Relaxed surfaces of ScGaNb2O8 (P2)

Miller indices refer to the conventional cell with roughly a = 4.7 Å, b = 5.6 Å, c = 5.0 Å, beta = 91.0°. A slab's termination, or an adsorbate's site, needn't be the most stable one. Unless it was free, the lattice is the bulk crystal's, which may come from another functional.

A (010) slab (2 Ga, 4 Nb, 16 O and 2 Sc atoms), relaxed in r2SCAN with the first 12 atoms held:
24
Lattice="4.7191 0 0 -0.0002 5.0151 0 0 0 24.892" pbc="T T F"
O 0.999 0.895 10.187
O 3.72 4.12 10.187
Nb 0 2.508 10.62
Sc 2.36 0 11.42
O 3.469 1.726 11.8
O 1.25 3.289 11.8
O 1.274 0.873 13.092
O 3.445 4.142 13.092
Ga 2.359 2.508 13.398
Nb 0 0 14.173
O 3.619 1.618 14.587
O 1.1 3.398 14.587
O 1.199 1.068 7.454
O 3.52 3.947 7.454
Ga 2.359 2.508 8.016
Nb 0 0 8.443
O 3.607 1.56 8.975
O 1.112 3.455 8.975
O 1.028 0.915 15.824
O 3.691 4.1 15.824
Nb 0 2.508 16.338
Sc 2.36 0 16.905
O 3.569 1.567 17.447
O 1.15 3.448 17.447

A (100) slab (6 Ga, 12 Nb, 48 O and 6 Sc atoms), relaxed in r2SCAN with the first 28 atoms held:
72
Lattice="5.0151 0 0 0 11.2841 0 0 0 29.0573" pbc="T T F"
Sc 0 1.832 12.169
Ga 2.507 3.81 12.169
Sc 0 7.474 12.169
Ga 2.507 9.452 12.169
O 1.726 2.212 13.278
O 4.142 3.504 13.254
O 1.726 7.854 13.278
O 4.142 9.147 13.254
O 1.617 4.999 13.428
O 1.617 10.641 13.428
O 4.12 0.6 13.53
O 4.12 6.242 13.53
Nb 2.507 1.032 14.529
Nb 0 4.586 14.529
Nb 2.507 6.674 14.529
Nb 0 10.228 14.529
O 0.895 0.6 15.527
O 0.895 6.242 15.527
O 3.397 4.999 15.629
O 3.397 10.641 15.629
O 3.289 2.212 15.779
O 0.873 3.504 15.803
O 3.289 7.854 15.779
O 0.873 9.147 15.803
Sc 0 1.832 16.888
Ga 2.507 3.81 16.888
Sc 0 7.474 16.888
Ga 2.507 9.452 16.888
O 4.056 0.676 8.642
O 1.562 4.924 8.594
O 2.044 7.679 8.572
O 4.382 9.271 8.56
O 1.163 2.441 8.682
O 3.665 3.116 8.739
O 4.239 5.819 8.661
O 1.774 10.808 8.732
Sc 0.134 7.544 9.116
Ga 2.664 9.235 9.414
Nb 2.516 1.543 9.477
Nb 0.036 4.035 9.454
Nb 0.067 10.797 9.625
Nb 2.577 6.029 9.686
O 0.99 6.392 10.742
O 3.614 7.689 10.664
O 0.982 0.769 10.795
O 1.143 9.132 10.809
O 3.522 10.408 10.847
O 3.466 4.835 10.906
O 3.269 2.154 11.114
O 0.865 3.522 11.1
O 1.746 7.796 17.944
O 4.15 9.164 17.957
O 3.872 3.49 18.248
O 1.493 4.766 18.21
O 1.549 10.477 18.152
O 4.025 0.75 18.315
O 4.033 6.411 18.262
O 1.401 2.047 18.393
Nb 2.438 0.387 19.371
Nb 4.947 5.155 19.432
Ga 2.351 3.593 19.643
Nb 2.499 7.185 19.58
Nb 4.979 9.677 19.603
Sc 4.881 1.902 19.942
O 3.241 5.166 20.325
O 1.349 8.758 20.318
O 0.775 0.177 20.396
O 0.958 6.318 20.416
O 3.852 8.083 20.375
O 2.971 2.037 20.485
O 0.633 3.629 20.498
O 3.453 10.566 20.463

A (11-1) slab (4 Ga, 8 Nb, 32 O and 4 Sc atoms), relaxed in r2SCAN with the first 20 atoms held:
48
Lattice="6.8862 0 0 -3.2339 6.6064 0 0 0 26.0801" pbc="T T F"
O 1.725 1.377 10.957
Ga -0.209 1.466 11.397
Nb -1.826 4.806 11.42
O 4.743 1.033 11.52
O 3.634 6.009 11.714
Nb 3.234 2.128 11.801
Sc 1.617 5.489 11.836
O -0.4 5.619 12.354
O 1.897 3.602 12.565
O 4.57 3.483 12.76
O 0.005 1.687 13.32
O 2.81 1.488 13.647
O 1.725 6.195 13.892
Ga -0.209 6.284 14.333
Nb 1.408 3.018 14.355
O -2.143 5.852 14.455
O -0.018 4.221 14.649
Nb 6.468 0.34 14.736
Sc 4.851 3.701 14.771
O 2.834 3.831 15.289
O 0.344 5.245 7.553
O 3.045 4.988 7.819
O 5.25 3.216 7.923
O 1.457 2.76 8.42
O 3.593 1.181 8.468
Ga 3.428 3.185 8.495
Nb 1.862 6.261 8.471
Nb -0.143 3.86 8.727
Sc 1.665 0.722 8.963
O 6.476 0.772 9.237
O -1.386 5.384 9.627
O 1.31 5.248 9.894
O 3.609 3.456 10.393
O -0.468 3.249 10.687
O 5.204 1.847 15.535
O 0.986 1.711 15.721
O 0.022 6.563 16.176
O 2.856 6.313 16.584
O -1.925 4.454 16.903
Ga 2.983 4.438 17.113
Nb 4.813 1.323 17.464
Nb -0.42 5.474 17.609
Sc 1.269 1.92 17.74
O 3.284 2.529 17.725
O 1.164 4.113 17.657
O -0.655 2.06 18.32
O 1.69 0.043 18.472
O 1.027 6.582 18.58

A (011) slab (3 Ga, 6 Nb, 24 O and 3 Sc atoms), relaxed in r2SCAN with the first 14 atoms held:
36
Lattice="4.7191 0 0 -0.0002 7.5488 0 0 0 25.8595" pbc="T T F"
O 3.619 5.772 10.913
O 0.999 4.364 11.198
Sc 2.36 2.848 11.348
O 3.445 1.018 11.807
O 1.1 6.955 12.243
Nb 0 5.111 12.691
O 3.469 3.71 12.891
O 1.274 2.178 13.112
Nb 0 0.79 13.177
O 3.72 6.506 13.608
O 1.25 4.749 14.059
Ga 2.359 3.035 14.536
O 3.619 1.555 14.661
O 0.999 0.147 14.947
O 0.917 0.926 7.442
O 3.729 5.607 7.897
Sc 2.32 7.073 7.879
O 0.917 3.572 8.434
Nb 0.186 1.827 8.907
O 3.398 0.601 9.059
Nb 4.615 4.935 9.36
O 1.332 6.34 9.404
O 3.604 3.22 9.772
O 1.229 1.391 10.359
Ga 2.371 7.213 10.859
Sc 2.332 6.216 15.006
O 3.451 4.361 15.536
O 1.146 2.695 15.997
Nb 0.168 0.99 16.537
O 3.467 7.169 16.527
O 1.279 5.33 16.811
Nb 4.524 4.104 16.994
O 4.004 2.36 17.594
O 1.205 0.251 17.913
Ga 2.405 6.394 17.85
O 3.611 5.1 18.344
